Relaxed crystal structures

Ca2AgO3 (C2/m), relaxed in r2SCAN:
{"group": "C2/m", "cell": {"a": 10.363, "b": 4.633, "c": 3.444, "beta": 102.18}, "sites": [["Ag", "2a", 0, 0, 0], ["Ca", "4i", 0.3346, 0, 0.3451], ["O", "2b", 0, 0.5, 0], ["O", "4i", 0.1743, 0, 0.746]]}

CaMnO2Cl (C2/m), relaxed in r2SCAN:
{"group": "C2/m", "cell": {"a": 9.746, "b": 3.791, "c": 8.953, "beta": 103.18}, "sites": [["Ca", "4i", 0.1036, 0, 0.2933], ["Mn", "4i", 0.353, 0, 0.9757], ["O", "4i", 0.1939, 0, 0.0669], ["O", "4i", 0.4755, 0, 0.8431], ["Cl", "4i", 0.1641, 0, 0.6205]]}

CaVO2 (I41/amd), relaxed in r2SCAN:
{"group": "I4_1/amd", "origin": 1, "cell": {"a": 4.547, "c": 9.014}, "sites": [["V", "4a", 0, 0, 0], ["Ca", "4b", 0, 0, 0.5], ["O", "8e", 0, 0, 0.2382]]}
